Relaxed crystal structures

YCu3Al4O12 (Im-3), relaxed in r2SCAN:
{"group": "Im-3", "cell": {"a": 7.108}, "sites": [["Y", "2a", 0, 0, 0], ["Cu", "6b", 0, 0.5, 0.5], ["Al", "8c", 0.25, 0.25, 0.25], ["O", "24g", 0, 0.174, 0.3049]]}

YNi3Al4O12 (Im-3), relaxed in r2SCAN:
{"group": "Im-3", "cell": {"a": 7.096}, "sites": [["Y", "2a", 0, 0, 0], ["Ni", "6b", 0, 0.5, 0.5], ["Al", "8c", 0.25, 0.25, 0.25], ["O", "24g", 0, 0.1771, 0.3061]]}

TlCu3Al4O12 (Im-3), relaxed in r2SCAN:
{"group": "Im-3", "cell": {"a": 7.121}, "sites": [["Tl", "2a", 0, 0, 0], ["Cu", "6b", 0, 0.5, 0.5], ["Al", "8c", 0.25, 0.25, 0.25], ["O", "24g", 0, 0.1752, 0.3081]]}

TlLaCu6Al8O24 (Pm-3), relaxed in r2SCAN:
{"group": "Pm-3", "cell": {"a": 7.151}, "sites": [["La", "1a", 0, 0, 0], ["Tl", "1b", 0.5, 0.5, 0.5], ["Cu", "3c", 0, 0.5, 0.5], ["Cu", "3d", 0.5, 0, 0], ["Al", "8i", 0.2519, 0.2519, 0.2519], ["O", "12j", 0, 0.1776, 0.3101], ["O", "12k", 0.5, 0.6744, 0.8077]]}

CuZn2Al3O8 (R-3m), relaxed in r2SCAN:
{"group": "R-3m", "cell": {"a": 5.722, "c": 14.193}, "sites": [["Cu", "3a", 0, 0, 0], ["Al", "9d", 0.5, 0, 0.5], ["Zn", "6c", 0, 0, 0.373], ["O", "6c", 0, 0, 0.2361], ["O", "18h", 0.1511, 0.8489, 0.0918]]}

Cu6CdAl8ThO24 (Pm-3), relaxed in r2SCAN:
{"group": "Pm-3", "cell": {"a": 7.144}, "sites": [["Th", "1a", 0, 0, 0], ["Cd", "1b", 0.5, 0.5, 0.5], ["Cu", "3c", 0, 0.5, 0.5], ["Cu", "3d", 0.5, 0, 0], ["Al", "8i", 0.2556, 0.2556, 0.2556], ["O", "12j", 0, 0.1752, 0.306], ["O", "12k", 0.5, 0.6756, 0.8099]]}

CaPbCu6Al8O24 (Pm-3), relaxed in r2SCAN:
{"group": "Pm-3", "cell": {"a": 7.113}, "sites": [["Pb", "1a", 0, 0, 0], ["Ca", "1b", 0.5, 0.5, 0.5], ["Cu", "3c", 0, 0.5, 0.5], ["Cu", "3d", 0.5, 0, 0], ["Al", "8i", 0.2532, 0.2532, 0.2532], ["O", "12j", 0, 0.1736, 0.305], ["O", "12k", 0.5, 0.6762, 0.8091]]}

BiCu3Al4O12 (Im-3), relaxed in r2SCAN:
{"group": "Im-3", "cell": {"a": 7.158}, "sites": [["Bi", "2a", 0, 0, 0], ["Cu", "6b", 0, 0.5, 0.5], ["Al", "8c", 0.25, 0.25, 0.25], ["O", "24g", 0, 0.1761, 0.3092]]}

NaTlCu12Al16Th2O48 (Fm-3), relaxed in r2SCAN:
{"group": "Fm-3", "cell": {"a": 14.286}, "sites": [["Tl", "4a", 0, 0, 0], ["Na", "4b", 0.5, 0.5, 0.5], ["Th", "8c", 0.25, 0.25, 0.25], ["Cu", "24e", 0.2494, 0, 0], ["Cu", "24d", 0, 0.25, 0.25], ["Al", "32f", 0.1233, 0.1233, 0.1233], ["Al", "32f", 0.3791, 0.3791, 0.3791], ["O", "48h", 0, 0.0875, 0.1533], ["O", "48h", 0, 0.0883, 0.3432], ["O", "96i", 0.2499, 0.3376, 0.4031]]}

YCu3Al4O12 (Im-3), relaxed in B3LYP:
{"group": "Im-3", "cell": {"a": 7.153}, "sites": [["Y", "2a", 0, 0, 0], ["Cu", "6b", 0, 0.5, 0.5], ["Al", "8c", 0.25, 0.25, 0.25], ["O", "24g", 0, 0.1733, 0.3053]]}

NaTlCu12Al16Th2O48 (F23), relaxed in r2SCAN:
{"group": "F23", "cell": {"a": 14.286}, "sites": [["Na", "4a", 0, 0, 0], ["Th", "4b", 0.5, 0.5, 0.5], ["Tl", "4c", 0.25, 0.25, 0.25], ["Th", "4d", 0.75, 0.75, 0.75], ["Cu", "24f", 0.2504, 0, 0], ["Cu", "24g", 0.0003, 0.25, 0.25], ["Al", "16e", 0.1227, 0.1227, 0.1227], ["Al", "16e", 0.3729, 0.3729, 0.3729], ["Al", "16e", 0.625, 0.625, 0.625], ["Al", "16e", 0.8793, 0.8793, 0.8793], ["O", "48h", 0.0003, 0.0882, 0.157], ["O", "48h", 0.4998, 0.588, 0.6522], ["O", "48h", 0.2496, 0.3373, 0.4041], ["O", "48h", 0.7501, 0.8378, 0.9029]]}

NaTlCu12Al16Th2O48 (Cmmm), relaxed in r2SCAN:
{"group": "Cmmm", "cell": {"a": 14.285, "b": 14.285, "c": 7.144}, "sites": [["Tl", "2a", 0, 0, 0], ["Na", "2b", 0.5, 0, 0], ["Th", "4f", 0.25, 0.25, 0.5], ["Cu", "4g", 0.2491, 0, 0], ["Cu", "4i", 0, 0.2493, 0], ["Cu", "2d", 0, 0, 0.5], ["Cu", "2c", 0.5, 0, 0.5], ["Cu", "4e", 0.25, 0.25, 0], ["Cu", "4j", 0, 0.2512, 0.5], ["Cu", "4h", 0.2508, 0, 0.5], ["Al", "16r", 0.1235, 0.1233, 0.2466], ["Al", "16r", 0.3794, 0.1209, 0.242], ["O", "8n", 0, 0.0875, 0.3091], ["O", "8p", 0.0872, 0.1527, 0], ["O", "8o", 0.1528, 0, 0.1753], ["O", "8n", 0, 0.4116, 0.3115], ["O", "8p", 0.4114, 0.1573, 0], ["O", "8o", 0.3428, 0, 0.1763], ["O", "16r", 0.2503, 0.3376, 0.1939], ["O", "16r", 0.403, 0.2503, 0.3247], ["O", "8q", 0.3375, 0.4033, 0.5], ["O", "8q", 0.1622, 0.4029, 0.5]]}
